Relaxed structures: YFI2

Biaxial strain was applied to YFI2 in the (11-20) plane. Positive strain is tensile. Indices refer to the conventional cell of the ordered crystal (P63/mmc). The atoms and the rest of the lattice relaxed, so that the only stress is the imposed one.

YFI2 (P63/mmc), relaxed in r2SCAN+D3(BJ)-ATM (our DFT code):
{"group": "P6_3/mmc", "cell": {"a": 4.079, "c": 15.732}, "sites": [["F", "2c", "1/3", "2/3", 0.25], ["I", "4f", "1/3", "2/3", 0.613], ["Y", "2b", 0, 0, 0.25]]}

YFI2 (P63/mmc), relaxed in vdW-DF (SIESTA):
{"group": "P6_3/mmc", "cell": {"a": 4.158, "c": 16.019}, "sites": [["F", "2c", "1/3", "2/3", 0.25], ["I", "4f", "1/3", "2/3", 0.6135], ["Y", "2b", 0, 0, 0.25]]}

YFI2 (P63/mmc), -3% biaxial strain in the (11-20) plane, relaxed in HSE06+D3 (VASP):
{"group": "Cmcm", "cell": {"a": 4.139, "b": 6.845, "c": 15.473}, "sites": [["F", "4c", 0, 0.3366, 0.75], ["I", "8f", 0, 0.3277, 0.1111], ["Y", "4c", 0, 0.0039, 0.75]]}

YFI2 (P63/mmc), -3% biaxial strain in the (11-20) plane, relaxed in rVV10 (our DFT code):
{"group": "Cmcm", "cell": {"a": 4.193, "b": 6.906, "c": 15.034}, "sites": [["F", "4c", 0, 0.3367, 0.75], ["I", "8f", 0, 0.3281, 0.1058], ["Y", "4c", 0, 0.0034, 0.75]]}

YFI2 (P63/mmc), -3% biaxial strain in the (11-20) plane, relaxed in r2SCAN+D3(BJ) (our DFT code):
{"group": "Cmcm", "cell": {"a": 4.146, "b": 6.848, "c": 15.179}, "sites": [["F", "4c", 0, 0.3366, 0.75], ["I", "8f", 0, 0.3281, 0.1084], ["Y", "4c", 0, 0.0037, 0.75]]}

YFI2 (P63/mmc), -3% biaxial strain in the (11-20) plane, relaxed in r2SCAN+D3(BJ)-ATM (our DFT code):
{"group": "Cmcm", "cell": {"a": 4.149, "b": 6.854, "c": 15.261}, "sites": [["F", "4c", 0, 0.3363, 0.75], ["I", "8f", 0, 0.3283, 0.1091], ["Y", "4c", 0, 0.0035, 0.75]]}

YFI2 (P63/mmc), -3% biaxial strain in the (11-20) plane, relaxed in vdW-DF (SIESTA):
{"group": "Cmcm", "cell": {"a": 4.243, "b": 6.985, "c": 15.54}, "sites": [["F", "4c", 0, 0.3381, 0.75], ["I", "8f", 0, 0.3253, 0.1098], ["Y", "4c", 0, 0.0056, 0.75]]}

YFI2 (P63/mmc), -1.5% biaxial strain in the (11-20) plane, relaxed in HSE06+D3 (VASP):
{"group": "Cmcm", "cell": {"a": 4.105, "b": 6.951, "c": 15.712}, "sites": [["F", "4c", 0, 0.3334, 0.75], ["I", "8f", 0, 0.3317, 0.1132], ["Y", "4c", 0, 0.0008, 0.75]]}

YFI2 (P63/mmc), -1.5% biaxial strain in the (11-20) plane, relaxed in rVV10 (our DFT code):
{"group": "Cmcm", "cell": {"a": 4.149, "b": 7.013, "c": 15.267}, "sites": [["F", "4c", 0, 0.3337, 0.75], ["I", "8f", 0, 0.3317, 0.1074], ["Y", "4c", 0, 0.0007, 0.75]]}

YFI2 (P63/mmc), -1.5% biaxial strain in the (11-20) plane, relaxed in r2SCAN+D3(BJ) (our DFT code):
{"group": "Cmcm", "cell": {"a": 4.109, "b": 6.954, "c": 15.413}, "sites": [["F", "4c", 0, 0.3335, 0.75], ["I", "8f", 0, 0.3318, 0.1103], ["Y", "4c", 0, 0.0007, 0.75]]}

YFI2 (P63/mmc), -1.5% biaxial strain in the (11-20) plane, relaxed in r2SCAN+D3(BJ)-ATM (our DFT code):
{"group": "Cmcm", "cell": {"a": 4.112, "b": 6.96, "c": 15.497}, "sites": [["F", "4c", 0, 0.3339, 0.75], ["I", "8f", 0, 0.3315, 0.111], ["Y", "4c", 0, 0.0011, 0.75]]}

YFI2 (P63/mmc), -1.5% biaxial strain in the (11-20) plane, relaxed in vdW-DF (SIESTA):
{"group": "Cmcm", "cell": {"a": 4.195, "b": 7.094, "c": 15.78}, "sites": [["F", "4c", 0, 0.3323, 0.75], ["I", "8f", 0, 0.3323, 0.1116], ["Y", "4c", 0, 0.0007, 0.25]]}

YFI2 (P63/mmc), +1.5% biaxial strain in the (11-20) plane, relaxed in HSE06+D3 (VASP):
{"group": "Cmcm", "cell": {"a": 4.046, "b": 7.162, "c": 16.191}, "sites": [["F", "4c", 0, 0.3336, 0.25], ["I", "8f", 0, 0.3353, 0.6175], ["Y", "4c", 0, 0.0015, 0.75]]}

YFI2 (P63/mmc), +1.5% biaxial strain in the (11-20) plane, relaxed in rVV10 (our DFT code):
{"group": "Cmcm", "cell": {"a": 4.077, "b": 7.226, "c": 15.732}, "sites": [["F", "4c", 0, 0.3332, 0.25], ["I", "8f", 0, 0.3353, 0.6111], ["Y", "4c", 0, 0.0012, 0.75]]}

YFI2 (P63/mmc), +1.5% biaxial strain in the (11-20) plane, relaxed in r2SCAN+D3(BJ) (our DFT code):
{"group": "Cmcm", "cell": {"a": 4.047, "b": 7.166, "c": 15.883}, "sites": [["F", "4c", 0, 0.3333, 0.25], ["I", "8f", 0, 0.3352, 0.6144], ["Y", "4c", 0, 0.0013, 0.75]]}

YFI2 (P63/mmc), +1.5% biaxial strain in the (11-20) plane, relaxed in r2SCAN+D3(BJ)-ATM (our DFT code):
{"group": "Cmcm", "cell": {"a": 4.051, "b": 7.171, "c": 15.969}, "sites": [["F", "4c", 0, 0.3334, 0.25], ["I", "8f", 0, 0.3352, 0.6151], ["Y", "4c", 0, 0.0014, 0.75]]}

YFI2 (P63/mmc), +1.5% biaxial strain in the (11-20) plane, relaxed in vdW-DF (SIESTA):
{"group": "Cmcm", "cell": {"a": 4.122, "b": 7.31, "c": 16.261}, "sites": [["F", "4c", 0, 0.3321, 0.25], ["I", "8f", 0, 0.337, 0.6154], ["Y", "4c", 0, 0.0028, 0.75]]}

YFI2 (P63/mmc), +3% biaxial strain in the (11-20) plane, relaxed in HSE06+D3 (VASP):
{"group": "Cmcm", "cell": {"a": 4.02, "b": 7.268, "c": 16.43}, "sites": [["F", "4c", 0, 0.3345, 0.25], ["I", "8f", 0, 0.3372, 0.6197], ["Y", "4c", 0, 0.0034, 0.75]]}

YFI2 (P63/mmc), +3% biaxial strain in the (11-20) plane, relaxed in rVV10 (our DFT code):
{"group": "Cmcm", "cell": {"a": 4.048, "b": 7.333, "c": 15.964}, "sites": [["F", "4c", 0, 0.3338, 0.25], ["I", "8f", 0, 0.3371, 0.6131], ["Y", "4c", 0, 0.0024, 0.75]]}

YFI2 (P63/mmc), +3% biaxial strain in the (11-20) plane, relaxed in r2SCAN+D3(BJ) (our DFT code):
{"group": "Cmcm", "cell": {"a": 4.022, "b": 7.272, "c": 16.118}, "sites": [["F", "4c", 0, 0.3341, 0.25], ["I", "8f", 0, 0.337, 0.6165], ["Y", "4c", 0, 0.0029, 0.75]]}

YFI2 (P63/mmc), +3% biaxial strain in the (11-20) plane, relaxed in r2SCAN+D3(BJ)-ATM (our DFT code):
{"group": "Cmcm", "cell": {"a": 4.025, "b": 7.277, "c": 16.205}, "sites": [["F", "4c", 0, 0.3342, 0.25], ["I", "8f", 0, 0.3369, 0.6173], ["Y", "4c", 0, 0.003, 0.75]]}

YFI2 (P63/mmc), +3% biaxial strain in the (11-20) plane, relaxed in vdW-DF (SIESTA):
{"group": "Cmcm", "cell": {"a": 4.093, "b": 7.418, "c": 16.501}, "sites": [["F", "4c", 0, 0.3339, 0.25], ["I", "8f", 0, 0.3383, 0.6174], ["Y", "4c", 0, 0.0033, 0.75]]}

YFI2 (P63/mmc), +3% biaxial strain in the (11-20) plane, other dimensions held, relaxed in HSE06+D3 (VASP):
{"group": "Cmcm", "cell": {"a": 4.074, "b": 7.268, "c": 16.43}, "sites": [["F", "4c", 0, 0.3349, 0.25], ["I", "8f", 0, 0.3357, 0.6204], ["Y", "4c", 0, 0.0027, 0.75]]}

YFI2 (P63/mmc), +3% biaxial strain in the (11-20) plane, other dimensions held, relaxed in rVV10 (our DFT code):
{"group": "Cmcm", "cell": {"a": 4.111, "b": 7.333, "c": 15.964}, "sites": [["F", "4c", 0, 0.3343, 0.25], ["I", "8f", 0, 0.3355, 0.6139], ["Y", "4c", 0, 0.0019, 0.75]]}

YFI2 (P63/mmc), +3% biaxial strain in the (11-20) plane, other dimensions held, relaxed in r2SCAN+D3(BJ) (our DFT code):
{"group": "Cmcm", "cell": {"a": 4.076, "b": 7.272, "c": 16.118}, "sites": [["F", "4c", 0, 0.3345, 0.25], ["I", "8f", 0, 0.3355, 0.6172], ["Y", "4c", 0, 0.0023, 0.75]]}

YFI2 (P63/mmc), +3% biaxial strain in the (11-20) plane, other dimensions held, relaxed in r2SCAN+D3(BJ)-ATM (our DFT code):
{"group": "Cmcm", "cell": {"a": 4.079, "b": 7.277, "c": 16.205}, "sites": [["F", "4c", 0, 0.3346, 0.25], ["I", "8f", 0, 0.3356, 0.618], ["Y", "4c", 0, 0.0024, 0.75]]}

YFI2 (P63/mmc), +3% biaxial strain in the (11-20) plane, other dimensions held, relaxed in vdW-DF (SIESTA):
{"group": "Cmcm", "cell": {"a": 4.158, "b": 7.418, "c": 16.501}, "sites": [["F", "4c", 0, 0.3346, 0.25], ["I", "8f", 0, 0.3363, 0.6181], ["Y", "4c", 0, 0.0026, 0.75]]}
